Relaxed structures from a DFT study of these cases:
- Ge on In's site with added H near the interface of amorphous Al2O3 on bixbyite In2O3(001)
- Ge on In's site near the interface of amorphous Al2O3 on bixbyite In2O3(001)

They can include metastable forms and reference structures, such as a clean host or a free molecule. Learned potentials proposed many of the starting structures, and made any amorphous part.

A periodic cell (Al44HIn48O138, charge -1), relaxed in HSE06:
231
Lattice="10.1571 0 0 0 10.1571 0 0 0 26.5713" pbc="T T T"
O 6.455 3.985 0.152
O 1.917 4.476 0.214
O 3.854 9.45 0.348
In 2.652 7.749 0.944
In 7.853 2.669 1.13
In 0.076 4.925 1.078
In 0.196 9.815 1.087
In 2.694 2.784 1.221
In 7.607 7.738 1.164
In 5.265 0.546 1.255
In 5.348 5.421 1.262
O 9.294 1.223 2.098
O 1.178 6.416 2.132
O 6.302 9.076 2.134
O 4.185 4.019 2.191
O 3.995 6.777 2.312
O 1.705 9.143 2.409
O 3.639 1.325 2.526
O 8.727 4.119 2.484
O 6.787 6.324 2.527
O 9.069 8.648 2.482
O 6.482 1.712 2.621
O 1.347 3.623 2.655
In 7.815 0.115 3.342
In 2.64 5.237 3.299
In 4.906 2.675 3.746
In 9.963 2.669 3.692
In 0.481 7.742 3.67
In 5.518 7.749 3.683
In 2.668 0.124 3.988
In 7.806 5.22 4.079
O 1.339 1.682 4.81
O 6.45 3.67 4.814
O 3.651 4.136 4.829
O 9.11 6.8 4.817
O 4.002 8.696 4.761
O 8.738 1.274 4.868
O 1.729 6.351 4.874
O 6.787 9.178 4.854
O 4.097 1.301 5.22
O 6.331 6.429 5.23
O 1.256 9.103 5.208
O 9.219 4.032 5.275
In 0.151 0.49 6.231
In 2.669 2.687 6.169
In 5.221 4.88 6.212
In 2.68 7.754 6.241
In 7.757 7.775 6.23
In 5.234 9.988 6.219
In 7.766 2.701 6.26
In 0.19 5.579 6.263
O 6.341 1.376 7.188
O 1.32 4.053 7.229
O 4.124 6.418 7.201
O 9.179 9.126 7.177
O 4.063 3.549 7.459
O 3.646 9.217 7.537
O 1.713 1.274 7.571
O 9.131 1.738 7.638
O 6.81 4.153 7.579
O 8.755 6.372 7.562
O 6.41 8.765 7.618
O 1.362 6.809 7.659
In 7.739 0.2 8.405
In 2.839 5.168 8.502
In 0.531 2.719 8.761
In 4.856 7.83 8.757
In 9.983 7.804 8.758
In 5.535 2.852 8.855
In 2.696 0.202 9.108
In 7.819 5.258 9.111
H 4.368 4.401 9.624
O 6.414 6.836 9.81
O 6.799 1.343 9.932
O 4.021 1.754 9.949
O 9.191 3.684 9.873
O 1.322 8.82 9.891
O 8.717 9.235 9.925
O 1.724 4.152 10.021
O 3.559 6.581 9.962
O 9.226 6.469 10.335
O 4.102 9.226 10.325
O 1.274 1.402 10.366
O 6.566 4.099 10.411
In 5.206 5.578 11.167
In 5.236 0.57 11.306
In 2.718 2.735 11.349
In 7.87 2.715 11.29
In 0.189 4.924 11.311
In 7.722 7.795 11.258
In 2.686 7.901 11.325
In 0.121 10.027 11.282
O 6.311 9.158 12.211
O 4.17 4.059 12.259
O 9.224 1.391 12.399
O 1.258 6.463 12.389
O 6.471 1.812 12.632
O 6.795 6.369 12.574
O 9.101 8.79 12.622
O 8.841 4.143 12.659
O 4.038 6.901 12.674
O 1.672 9.239 12.676
O 1.441 3.693 12.816
O 3.645 1.349 12.869
In 7.698 0.143 13.419
In 2.795 5.324 13.434
In 4.971 2.769 13.825
In 0.391 7.78 13.792
In 10.044 2.764 13.924
In 5.542 7.76 13.873
In 7.897 5.33 14.125
In 2.576 0.097 14.279
O 4.07 4.454 14.902
O 8.94 6.99 14.869
O 6.979 8.982 14.86
O 6.741 3.593 15.036
O 4.182 9.082 14.969
O 1.062 1.413 15.099
O 8.681 1.121 15.211
O 5.802 1.303 15.204
O 6.217 6.231 15.259
O 2.135 6.265 15.288
O 9.361 4.156 15.358
O 1.126 8.898 15.457
Al 7.272 2.032 15.779
Al 7.952 8.042 15.918
Al 4.786 0.18 16.054
Al 10.125 0.158 16.092
Al 5.89 4.743 16.114
O 3.34 1.177 16.271
Al 3.093 4.971 16.335
O 1.657 3.879 16.432
Al 1.907 2.077 16.75
Al 0.086 4.77 16.727
Al 1.696 7.327 16.681
O 9.118 9.022 16.893
O 4.623 4.072 17.183
O 0.162 6.488 17.232
O 7.375 4.88 17.34
O 7.019 7.65 17.366
O 0.613 1.052 17.536
O 5.609 9.974 17.542
O 7.315 2.076 17.554
O 3.014 6.231 17.632
O 1.409 8.5 18.055
O 9.741 3.932 18.307
Al 9.803 8.079 18.326
Al 7.955 3.529 18.366
Al 7.414 6.295 18.364
O 2.407 2.744 18.499
Al 5.833 8.415 18.498
Al 4.121 3.197 18.596
Al 6.515 0.856 18.716
O 4.151 8.198 18.977
Al 0.703 0.652 19.269
Al 3.751 6.392 19.337
O 5.933 6.499 19.255
O 4.983 1.813 19.406
Al 1.034 3.529 19.388
O 8.746 6.915 19.41
Al 2.536 8.691 19.38
O 6.79 9.419 19.588
O 9.686 9.476 19.61
O 6.894 3.905 19.708
O 4.195 4.562 19.7
O 2.387 0.234 19.81
O 7.683 1.431 20.067
O 0.226 2.13 20.16
O 2.22 7.197 20.238
O 1.763 4.679 20.451
Al 5.895 5.28 20.618
Al 8.197 9.818 20.664
Al 3.903 0.977 20.789
Al 6.443 2.555 20.914
O 4.385 6.33 21.214
Al 8.532 6.771 21.232
Al 3.593 4.178 21.408
O 3.067 2.416 21.545
Al 9.214 2.242 21.56
Al 1.652 6.12 21.586
O 5.51 1.202 21.746
O 7.271 5.676 21.694
O 5.394 3.921 21.784
O 7.851 8.353 21.791
O 3.709 9.486 21.792
O 9.131 0.513 22.028
O 10.028 6.123 21.967
O 7.716 2.945 22.101
Al 3.975 7.717 22.219
O 0.108 3.365 22.51
Al 1.786 2.83 22.826
O 2.533 4.641 22.789
O 2.367 7.324 22.823
O 1.451 0.949 22.957
Al 6.896 4.213 23.093
Al 2.905 10.154 23.21
Al 6.914 8.29 23.35
Al 10.127 0.063 23.41
Al 9.928 4.954 23.372
Al 5.704 1.178 23.488
O 5.196 7.744 23.52
O 0.092 8.56 23.957
O 6.88 10.016 23.989
O 4.085 0.905 24.133
O 8.403 4.685 24.143
O 6.135 2.723 24.173
O 6.104 5.393 24.156
O 7.935 7.387 24.437
O 0.832 5.858 24.532
Al 1.736 7.674 24.516
O 1.627 3.106 24.599
O 2.484 9.323 24.649
O 9.464 1.036 24.791
Al 4.811 6.335 24.902
Al 2.318 4.832 25.091
Al 7.473 5.813 25.244
O 4.106 4.57 25.332
Al 7.904 0.333 25.39
O 3.113 6.787 25.422
Al 9.439 7.767 25.404
Al 0.446 2.23 25.587
Al 5.252 3.247 25.601
Al 3.207 0.448 25.756
O 6.014 6.705 26.286
O 0.867 8.06 26.324
O 8.6 9.136 26.324
O 4.201 1.979 26.433
O 1.569 1.144 26.532
O 6.921 1.152 26.527
O 8.775 6.334 26.536
O 9.557 3.2 26.562
